Relaxed structures from a DFT study of gaseous SiO; name: silicon monoxide

They can include metastable forms and fragments. An ion may have rearranged or come apart. Learned potentials proposed many of the starting structures.

The neutral form of SiO (1 O and 1 Si atoms, singlet), relaxed in ωB97X-D3(BJ):
2
pbc="F F F"
Si 0.044 0.648 -0.382
O -0.044 -0.648 0.382

The cation of SiO (1 O and 1 Si atoms, charge +1, doublet), relaxed in ωB97X-D3(BJ):
2
pbc="F F F"
Si 0.06 0.651 -0.389
O -0.06 -0.651 0.389

The anion of SiO (1 O and 1 Si atoms, charge -1, doublet), relaxed in ωB97X-D3(BJ):
2
pbc="F F F"
Si 0.093 0.663 -0.394
O -0.093 -0.663 0.394
